Relaxed structures: Fm-3m Ac(100) on R-3m NaInSe2(10-14)

2 cells of Ac(100) on 1 of NaInSe2(10-14), with [011] along [1-210]; the film is strained by +3.6% and −0.5% in the plane and −2.8% along its normal. The learned potential PET-MAD placed the film on the substrate, for up to three pairs of terminations. DFT then relaxed up to 6 Å on each side of the interface, with the rest of the substrate held and the rest of the film rigid, and the same atoms of each slab alone.

The interface (Ac10In8Na8Se16), relaxed in r2SCAN+rVV10:
42
Lattice="3.9795 0 0 0 8.2879 0 0 0 48" pbc="T T F"
Se 0.006 5.413 7.275
Na 1.995 3.137 7.488
Se 3.978 0.827 7.604
In 1.994 7.156 7.773
Na 0 5.081 10.307
In 0.001 0.967 10.366
Se 1.989 7.309 10.423
Se 1.99 2.865 10.472
Se 0 0.954 13.154
In 1.99 2.878 13.253
Na 1.99 7.022 13.253
Se 0 4.801 13.352
Se 1.99 2.865 16.022
Na 0 0.645 16.121
In 0 4.789 16.121
Se 1.99 6.712 16.22
Se 0 4.776 18.891
Na 1.99 2.556 18.989
In 1.99 6.699 18.989
Se 0 0.335 19.088
Se 1.99 6.687 21.759
In 0 0.322 21.858
Na 0 4.466 21.858
Se 1.99 2.246 21.956
Se 0 0.259 24.557
In 1.99 2.169 24.778
Na 1.99 6.311 24.816
Se 0 4.088 24.922
Na 3.978 8.181 27.257
In 3.975 4.153 27.63
Se 1.991 1.914 27.673
Se 1.988 6.295 27.896
Ac 0.015 2.058 30.242
Ac 3.966 6.031 30.391
Ac 1.985 3.977 33.103
Ac 2.007 8.192 33.167
Ac 0.007 1.937 35.829
Ac 0.007 6.081 35.829
Ac 1.998 4.013 38.462
Ac 1.998 8.158 38.462
Ac 0.006 1.943 41.033
Ac 0.006 6.087 41.033

The strained slab of Fm-3m Ac(100) alone (Ac10), relaxed in r2SCAN+rVV10:
10
Lattice="3.9795 0 0 0 8.2879 0 0 0 24" pbc="T T F"
Ac 3.976 1.824 6.699
Ac 3.976 5.971 6.696
Ac 1.982 3.901 9.322
Ac 1.99 8.035 9.324
Ac 3.975 1.822 12.002
Ac 3.975 5.966 12.002
Ac 1.987 3.899 14.635
Ac 1.987 8.043 14.635
Ac 3.974 1.828 17.206
Ac 3.974 5.972 17.206
